Relaxed structures: Fm-3m Ag(111) on C2/m CoGe(100)

8 cells of Ag(111) on 3 of CoGe(100), with [1-21] along [001]; the film is strained by −2.8% and −3.8% in the plane and +2.8% along its normal. The learned potential PET-MAD placed the film on the substrate, for up to three pairs of terminations. DFT then relaxed up to 6 Å on each side of the interface, with the rest of the substrate held and the rest of the film rigid, and the same atoms of each slab alone.

The interface (40 Ag, 36 Co and 36 Ge atoms), relaxed in r2SCAN+rVV10:
112
Lattice="0 4.8611 0 -11.112 0 0 0 0 40.32" pbc="T T F"
Ge -7.411 3.121 6.521
Ge -3.707 3.121 6.521
Ge -0.003 3.121 6.521
Co -9.264 1.952 7.232
Co -5.56 1.952 7.232
Co -1.856 1.952 7.232
Co -9.264 4.34 7.172
Co -5.56 4.34 7.172
Co -1.856 4.34 7.172
Ge -7.411 0.685 7.879
Ge -3.707 0.685 7.879
Ge -0.003 0.685 7.879
Ge -9.261 3.181 9.259
Ge -5.557 3.181 9.259
Ge -1.853 3.181 9.259
Co -9.26 0.737 9.408
Co -5.556 0.737 9.408
Co -1.852 0.737 9.408
Co -7.409 4.12 10.581
Co -3.705 4.12 10.581
Co -0.001 4.12 10.581
Ge -7.409 1.685 10.725
Ge -3.705 1.685 10.725
Ge -0.001 1.685 10.725
Ge -9.26 4.174 12.021
Ge -5.556 4.174 12.021
Ge -1.852 4.174 12.021
Co -7.408 0.509 12.817
Co -3.704 0.509 12.817
Co 0 0.509 12.817
Co -7.408 2.94 12.817
Co -3.704 2.94 12.817
Co 0 2.94 12.817
Ge -9.26 1.706 13.614
Ge -5.556 1.706 13.614
Ge -1.852 1.706 13.614
Ge -7.408 4.174 14.911
Ge -3.704 4.174 14.911
Ge 0 4.174 14.911
Co -7.408 1.733 15.055
Co -3.704 1.733 15.055
Co 0 1.733 15.055
Co -9.26 0.246 16.276
Co -5.556 0.246 16.276
Co -1.852 0.246 16.276
Ge -9.26 2.667 16.42
Ge -5.556 2.667 16.42
Ge -1.852 2.667 16.42
Ge -7.408 0.262 17.721
Ge -3.702 0.261 17.724
Ge -0.002 0.262 17.726
Co -9.259 1.457 18.515
Co -5.555 1.457 18.514
Co -1.854 1.455 18.525
Co -9.262 3.891 18.516
Co -5.555 3.893 18.516
Co -1.851 3.889 18.526
Ge -0.001 2.644 19.272
Ge -7.406 2.655 19.257
Ge -3.705 2.654 19.267
Ge -9.242 0.303 20.612
Ge -5.561 0.306 20.617
Ge -1.866 0.302 20.629
Co -9.252 2.704 20.759
Co -5.557 2.707 20.757
Co -1.86 2.696 20.78
Co -11.091 1.208 21.801
Co -7.405 1.205 21.847
Co -3.73 1.196 21.858
Ge -11.1 3.686 21.913
Ge -7.411 3.672 21.933
Ge -3.713 3.669 21.941
Ag -1.734 2.41 23.697
Ag -5.858 0.094 23.966
Ag -8.649 0.074 24.109
Ag -10.019 2.451 24.072
Ag -3.088 0.04 24.245
Ag -0.327 0.05 24.233
Ag -4.497 2.463 24.203
Ag -7.251 2.481 24.261
Ag -0.331 3.244 26.478
Ag -3.073 3.254 26.537
Ag -10.034 0.84 26.563
Ag -7.257 0.833 26.554
Ag -4.494 0.837 26.569
Ag -1.704 0.845 26.563
Ag -8.671 3.276 26.557
Ag -5.865 3.287 26.571
Ag -8.657 1.661 28.967
Ag -5.879 1.661 28.967
Ag -3.101 1.661 28.967
Ag -0.323 1.661 28.967
Ag -10.046 4.092 28.967
Ag -7.268 4.092 28.967
Ag -4.49 4.092 28.967
Ag -1.712 4.092 28.967
Ag -8.655 0.053 31.376
Ag -5.877 0.053 31.376
Ag -3.099 0.053 31.376
Ag -0.321 0.053 31.376
Ag -10.044 2.484 31.376
Ag -7.266 2.484 31.376
Ag -4.488 2.484 31.376
Ag -1.71 2.484 31.376
Ag -10.044 0.868 33.813
Ag -7.266 0.868 33.813
Ag -4.488 0.868 33.813
Ag -1.71 0.868 33.813
Ag -8.655 3.298 33.813
Ag -5.877 3.298 33.813
Ag -3.099 3.298 33.813
Ag -0.321 3.298 33.813

The slab of C2/m CoGe(100) alone (36 Co and 36 Ge atoms), relaxed in r2SCAN+rVV10:
72
Lattice="0 4.8611 0 -11.112 0 0 0 0 28.8" pbc="T T F"
Ge -7.411 3.121 6.66
Ge -3.707 3.121 6.66
Ge -0.003 3.121 6.66
Co -9.264 4.34 7.31
Co -5.56 4.34 7.31
Co -1.856 4.34 7.31
Co -9.264 1.952 7.371
Co -5.56 1.952 7.371
Co -1.856 1.952 7.371
Ge -7.411 0.685 8.018
Ge -3.707 0.685 8.018
Ge -0.003 0.685 8.018
Ge -9.261 3.181 9.397
Ge -5.557 3.181 9.397
Ge -1.853 3.181 9.397
Co -9.26 0.737 9.547
Co -5.556 0.737 9.547
Co -1.852 0.737 9.547
Co -7.409 4.12 10.719
Co -3.705 4.12 10.719
Co -0.001 4.12 10.719
Ge -7.409 1.685 10.864
Ge -3.705 1.685 10.864
Ge -0.001 1.685 10.864
Ge -9.26 4.174 12.159
Ge -5.556 4.174 12.159
Ge -1.852 4.174 12.159
Co -7.408 0.509 12.956
Co -3.704 0.509 12.956
Co 0 0.509 12.956
Co -7.408 2.94 12.956
Co -3.704 2.94 12.956
Co 0 2.94 12.956
Ge -9.26 1.706 13.752
Ge -5.556 1.706 13.752
Ge -1.852 1.706 13.752
Ge -7.408 4.174 15.05
Ge -3.704 4.174 15.05
Ge 0 4.174 15.05
Co -7.408 1.733 15.194
Co -3.704 1.733 15.194
Co 0 1.733 15.194
Co -9.26 0.246 16.415
Co -5.556 0.246 16.415
Co -1.852 0.246 16.415
Ge -9.26 2.667 16.559
Ge -5.556 2.667 16.559
Ge -1.852 2.667 16.559
Ge -7.408 0.267 17.868
Ge -3.704 0.267 17.868
Ge 0 0.267 17.868
Co -9.26 3.886 18.649
Co -5.556 3.886 18.649
Co -1.852 3.886 18.648
Co -9.259 1.464 18.659
Co -5.556 1.464 18.659
Co -1.852 1.464 18.658
Ge -7.408 2.657 19.433
Ge -3.704 2.656 19.432
Ge 0 2.656 19.432
Ge -9.261 0.275 20.741
Ge -5.555 0.275 20.741
Ge -1.852 0.275 20.739
Co -9.261 2.718 20.916
Co -5.555 2.718 20.916
Co -1.852 2.719 20.914
Co -7.408 1.28 21.762
Co -3.702 1.279 21.766
Co -0.002 1.279 21.766
Ge -7.408 3.732 22.135
Ge -3.703 3.732 22.137
Ge -0.001 3.732 22.137

The strained slab of Fm-3m Ag(111) alone (40 Ag atoms), relaxed in r2SCAN+rVV10:
40
Lattice="0 4.8611 0 -11.112 0 0 0 0 23.04" pbc="T T F"
Ag -8.659 0.04 6.711
Ag -5.881 0.04 6.711
Ag -3.103 0.04 6.711
Ag -0.325 0.04 6.711
Ag -10.048 2.471 6.71
Ag -7.27 2.471 6.711
Ag -4.492 2.471 6.711
Ag -1.714 2.471 6.711
Ag -10.048 0.857 9.12
Ag -7.27 0.857 9.12
Ag -4.492 0.858 9.119
Ag -1.714 0.857 9.12
Ag -8.659 3.288 9.12
Ag -5.881 3.288 9.12
Ag -3.103 3.288 9.12
Ag -0.325 3.288 9.12
Ag -8.659 1.675 11.521
Ag -5.881 1.675 11.521
Ag -3.103 1.675 11.521
Ag -0.325 1.675 11.521
Ag -10.048 4.106 11.521
Ag -7.27 4.106 11.521
Ag -4.492 4.106 11.521
Ag -1.714 4.106 11.521
Ag -8.658 0.067 13.93
Ag -5.88 0.067 13.93
Ag -3.102 0.067 13.93
Ag -0.324 0.067 13.93
Ag -10.047 2.498 13.93
Ag -7.269 2.498 13.93
Ag -4.491 2.498 13.93
Ag -1.713 2.498 13.93
Ag -10.047 0.882 16.366
Ag -7.269 0.882 16.366
Ag -4.491 0.882 16.366
Ag -1.713 0.882 16.366
Ag -8.658 3.313 16.366
Ag -5.88 3.313 16.366
Ag -3.102 3.313 16.366
Ag -0.324 3.313 16.366

The interface (40 Ag, 36 Co and 36 Ge atoms), relaxed in r2SCAN+rVV10:
112
Lattice="0 4.8611 0 -11.112 0 0 0 0 40.32" pbc="T T F"
Ge -9.264 3.108 6.578
Ge -5.559 3.108 6.578
Ge -1.855 3.108 6.578
Co -9.264 0.704 6.857
Co -5.56 0.704 6.857
Co -1.856 0.704 6.857
Co -7.413 4.099 7.799
Co -3.709 4.099 7.799
Co -0.005 4.099 7.799
Ge -7.412 1.676 7.955
Ge -3.708 1.676 7.955
Ge -0.004 1.676 7.955
Ge -9.263 4.182 9.262
Ge -5.559 4.182 9.262
Ge -1.855 4.182 9.262
Co -7.41 0.507 10.049
Co -3.706 0.507 10.049
Co -0.002 0.507 10.049
Co -7.41 2.938 10.059
Co -3.706 2.938 10.059
Co -0.002 2.938 10.059
Ge -9.262 1.703 10.837
Ge -5.558 1.703 10.837
Ge -1.854 1.703 10.837
Ge -7.408 4.174 12.14
Ge -3.704 4.174 12.14
Ge 0 4.174 12.14
Co -7.408 1.733 12.284
Co -3.704 1.733 12.284
Co 0 1.733 12.284
Co -9.26 0.246 13.505
Co -5.556 0.246 13.505
Co -1.852 0.246 13.505
Ge -9.26 2.667 13.649
Ge -5.556 2.667 13.649
Ge -1.852 2.667 13.649
Ge -7.408 0.273 14.947
Ge -3.704 0.273 14.947
Ge 0 0.273 14.947
Co -9.26 1.47 15.743
Co -5.556 1.47 15.743
Co -1.852 1.47 15.743
Co -9.26 3.901 15.743
Co -5.556 3.901 15.743
Co -1.852 3.901 15.743
Ge -7.408 2.667 16.54
Ge -3.704 2.667 16.54
Ge 0 2.667 16.54
Ge -9.248 0.276 17.833
Ge -5.567 0.277 17.833
Ge -1.852 0.269 17.827
Co -9.255 2.694 17.98
Co -5.56 2.694 17.98
Co -1.852 2.682 17.987
Co -11.085 1.204 19.194
Co -7.406 1.203 19.226
Co -3.731 1.204 19.196
Ge -11.104 3.611 19.342
Ge -7.407 3.609 19.341
Ge -3.712 3.611 19.342
Ge -1.851 1.248 20.578
Ge -9.257 1.23 20.692
Ge -5.558 1.23 20.696
Co -7.408 4.834 21.41
Co -3.679 4.857 21.402
Co -0.023 4.858 21.401
Co -7.408 2.408 21.472
Co -3.68 2.385 21.465
Co -0.021 2.384 21.464
Ge -9.294 3.649 22.014
Ge -5.522 3.649 22.012
Ge -1.85 3.646 22.036
Ag -1.834 1.2 23.639
Ag -10.158 1.18 23.803
Ag -4.621 1.178 23.81
Ag -7.389 1.157 23.886
Ag -3.267 3.631 24.244
Ag -0.401 3.633 24.236
Ag -8.747 3.602 24.451
Ag -6.03 3.601 24.456
Ag -3.211 1.655 26.364
Ag -0.454 1.656 26.357
Ag -8.788 1.64 26.487
Ag -5.99 1.639 26.489
Ag -1.832 4.104 26.644
Ag -10.197 4.106 26.713
Ag -4.58 4.106 26.716
Ag -7.39 4.105 26.772
Ag -8.778 0.044 29.034
Ag -6 0.044 29.034
Ag -3.222 0.044 29.034
Ag -0.444 0.044 29.034
Ag -10.167 2.475 29.034
Ag -7.389 2.475 29.034
Ag -4.611 2.475 29.034
Ag -1.833 2.475 29.034
Ag -10.165 0.867 31.443
Ag -7.387 0.867 31.443
Ag -4.609 0.867 31.443
Ag -1.831 0.867 31.443
Ag -8.776 3.297 31.443
Ag -5.998 3.297 31.443
Ag -3.22 3.297 31.443
Ag -0.442 3.297 31.443
Ag -8.776 1.681 33.879
Ag -5.998 1.681 33.879
Ag -3.22 1.681 33.879
Ag -0.442 1.681 33.879
Ag -10.165 4.112 33.879
Ag -7.387 4.112 33.879
Ag -4.609 4.112 33.879
Ag -1.831 4.112 33.879

The slab of C2/m CoGe(100) alone (36 Co and 36 Ge atoms), relaxed in r2SCAN+rVV10:
72
Lattice="0 4.8611 0 -11.112 0 0 0 0 28.8" pbc="T T F"
Ge -9.264 3.108 6.67
Ge -5.559 3.108 6.67
Ge -1.855 3.108 6.67
Co -9.264 0.704 6.95
Co -5.56 0.704 6.95
Co -1.856 0.704 6.95
Co -7.413 4.099 7.891
Co -3.709 4.099 7.891
Co -0.005 4.099 7.891
Ge -7.412 1.676 8.047
Ge -3.708 1.676 8.047
Ge -0.004 1.676 8.047
Ge -9.263 4.182 9.354
Ge -5.559 4.182 9.354
Ge -1.855 4.182 9.354
Co -7.41 0.507 10.142
Co -3.706 0.507 10.142
Co -0.002 0.507 10.142
Co -7.41 2.938 10.151
Co -3.706 2.938 10.151
Co -0.002 2.938 10.151
Ge -9.262 1.703 10.929
Ge -5.558 1.703 10.929
Ge -1.854 1.703 10.929
Ge -7.408 4.174 12.233
Ge -3.704 4.174 12.233
Ge 0 4.174 12.233
Co -7.408 1.733 12.377
Co -3.704 1.733 12.377
Co 0 1.733 12.377
Co -9.26 0.246 13.597
Co -5.556 0.246 13.597
Co -1.852 0.246 13.597
Ge -9.26 2.667 13.741
Ge -5.556 2.667 13.741
Ge -1.852 2.667 13.741
Ge -7.408 0.273 15.039
Ge -3.704 0.273 15.039
Ge 0 0.273 15.039
Co -9.26 1.47 15.836
Co -5.556 1.47 15.836
Co -1.852 1.47 15.836
Co -9.26 3.901 15.836
Co -5.556 3.901 15.836
Co -1.852 3.901 15.836
Ge -7.408 2.667 16.632
Ge -3.704 2.667 16.632
Ge 0 2.667 16.632
Ge -9.26 0.282 17.939
Ge -5.556 0.282 17.939
Ge -1.852 0.282 17.939
Co -9.26 2.686 18.074
Co -5.556 2.686 18.074
Co -1.852 2.686 18.074
Co -7.408 1.198 19.358
Co -3.704 1.198 19.358
Co 0 1.198 19.358
Ge -7.408 3.605 19.424
Ge -3.704 3.605 19.424
Ge 0 3.605 19.424
Ge -9.26 1.212 20.847
Ge -5.556 1.212 20.847
Ge -1.852 1.212 20.847
Co -7.408 2.425 21.544
Co -3.704 2.425 21.544
Co 0 2.425 21.544
Co -7.408 4.81 21.484
Co -3.704 4.81 21.484
Co 0 4.81 21.484
Ge -9.26 3.65 22.156
Ge -5.556 3.65 22.156
Ge -1.852 3.65 22.156
